Relaxed structures: Cmcm Pd3Te2(110) on R3m MoS2(0001)

2 cells of Pd3Te2(110) on 12 of MoS2(0001), with [1-10] along [1-210]; the film is strained by +3.6% and −4.2% in the plane and +0.5% along its normal. The learned potential PET-MAD placed the film on the substrate, for up to three pairs of terminations. DFT then relaxed up to 6 Å on each side of the interface, with the rest of the substrate held and the rest of the film rigid, and the same atoms of each slab alone.

The strained slab of Cmcm Pd3Te2(110) alone (48 Pd and 32 Te atoms), relaxed in r2SCAN+rVV10:
80
Lattice="-6.3551 0 0 0 -16.5111 0 0 0 28" pbc="T T F"
Te -4.366 -13.691 7.082
Te -4.362 -9.293 7.079
Te -4.361 -5.439 7.078
Te -4.365 -1.037 7.08
Te -1.369 -11.49 7.537
Te -1.37 -3.24 7.535
Pd -5.199 -11.49 8.247
Pd -5.199 -3.24 8.239
Pd -0.334 -13.85 8.378
Pd -0.331 -9.128 8.371
Pd -0.33 -5.601 8.371
Pd -0.334 -0.882 8.377
Pd -4.528 -15.621 8.93
Pd -4.521 -7.366 8.928
Pd -2.887 -12.973 9.232
Pd -2.885 -10.005 9.232
Pd -2.885 -4.725 9.231
Pd -2.888 -1.757 9.231
Te -1.946 -15.622 9.528
Te -1.943 -7.364 9.533
Te -5.232 -13.548 10.705
Te -5.234 -9.441 10.704
Te -5.232 -5.293 10.705
Te -5.233 -1.185 10.705
Te -2.235 -11.493 11.479
Te -2.235 -3.237 11.478
Pd -1.375 -14.125 11.741
Pd -1.374 -8.864 11.743
Pd -1.374 -5.868 11.744
Pd -1.374 -0.607 11.742
Pd -6.12 -11.496 12.338
Pd -6.12 -3.24 12.338
Pd -5.39 -15.621 12.565
Pd -5.39 -7.366 12.565
Pd -3.853 -13.028 13.066
Pd -3.854 -9.956 13.067
Pd -3.853 -4.773 13.066
Pd -3.854 -1.701 13.067
Te -2.898 -15.622 13.364
Te -2.898 -7.367 13.364
Te -6.299 -13.559 14.31
Te -6.296 -9.427 14.311
Te -6.299 -5.303 14.31
Te -6.296 -1.172 14.311
Te -3.341 -11.492 15.258
Te -3.341 -3.237 15.258
Pd -2.384 -14.092 15.559
Pd -2.382 -8.9 15.556
Pd -2.384 -5.836 15.559
Pd -2.382 -0.644 15.556
Pd -0.844 -11.498 16.067
Pd -0.844 -3.243 16.067
Pd -0.092 -15.625 16.273
Pd -0.092 -7.369 16.273
Pd -4.89 -12.99 16.85
Pd -4.889 -10.003 16.855
Pd -4.89 -4.734 16.85
Pd -4.889 -1.747 16.855
Te -3.958 -15.626 17.106
Te -3.958 -7.37 17.106
Te -1.02 -13.583 17.985
Te -1.022 -9.415 17.982
Te -1.02 -5.327 17.985
Te -1.022 -1.16 17.982
Te -4.168 -11.507 19.129
Te -4.168 -3.251 19.129
Pd -3.265 -14.166 19.297
Pd -3.265 -8.839 19.293
Pd -3.265 -5.911 19.297
Pd -3.265 -0.584 19.293
Pd -1.604 -11.501 19.512
Pd -1.604 -3.245 19.512
Pd -0.894 -15.631 19.695
Pd -0.894 -7.375 19.695
Pd -5.813 -13.256 20.04
Pd -5.808 -9.754 20.03
Pd -5.813 -5 20.04
Pd -5.808 -1.499 20.03
Te -4.907 -15.632 20.95
Te -4.907 -7.377 20.95
